Relaxed structures from a DFT study of the gas-phase reaction Al(CH3)3 + SiCl(OSiH3)3 → Al(CH3)2Cl + Si(CH3)(OSiH3)3; second reactant: a molecular model of a chloride, surface modeled: silica

They can include metastable forms and fragments. Learned potentials proposed many of the starting structures.

The products' complex (1 Al, 3 C, 1 Cl, 18 H, 3 O and 4 Si atoms, singlet), relaxed in ωB97X-D3(BJ):
30
pbc="F F F"
Al 0.39 1.735 -1.101
C -0.325 1.387 -2.888
H -0.992 0.507 -2.911
H 0.461 1.227 -3.645
H -0.931 2.245 -3.224
C 2.198 2.401 -0.771
H 2.979 1.808 -1.278
H 2.308 3.439 -1.13
H 2.437 2.412 0.307
C 0.663 0.648 2.559
H 1.756 0.527 2.511
H 0.326 0.341 3.561
H 0.412 1.707 2.409
Si 1.459 -1.162 -1.064
H 1.87 -0.482 -2.306
H 2.631 -1.473 -0.221
H 0.664 -2.371 -1.367
O 0.471 -0.044 -0.253
Si -0.135 -0.409 1.294
Cl -1.076 2.643 0.214
O 0.346 -1.962 1.463
Si -0.459 -3.403 1.417
H -1.132 -3.643 2.716
H 0.545 -4.461 1.158
H -1.467 -3.389 0.327
O -1.74 -0.384 1.268
Si -3.107 -0.014 0.419
H -2.777 0.202 -1.008
H -3.775 1.164 1.009
H -3.998 -1.197 0.538

The reactants' complex (1 Al, 3 C, 1 Cl, 18 H, 3 O and 4 Si atoms, singlet), relaxed in ωB97X-D3(BJ):
30
pbc="F F F"
Al -1.145 0.634 -0.544
C 0.013 1.993 0.301
H -0.277 2.955 -0.163
H -0.189 2.111 1.38
H 1.106 1.925 0.184
C -0.995 0.43 -2.498
H -1.581 -0.413 -2.905
H 0.051 0.288 -2.823
H -1.362 1.336 -3.012
C -2.902 0.444 0.334
H -2.859 -0.189 1.239
H -3.253 1.435 0.675
H -3.69 0.031 -0.317
Si -1.146 -2.519 -0.472
H -2.429 -2.021 -0.991
H -1.341 -3.355 0.731
H -0.389 -3.239 -1.516
O -0.252 -1.149 -0.013
Si 1.35 -1.123 0.422
Cl 1.87 -3.076 0.678
O 1.539 -0.345 1.805
Si 0.731 0.02 3.199
H 1.092 1.396 3.601
H 1.154 -0.943 4.245
H -0.729 -0.099 2.968
O 2.216 -0.515 -0.769
Si 3.147 0.736 -1.314
H 2.347 1.573 -2.234
H 4.299 0.143 -2.032
H 3.624 1.536 -0.161
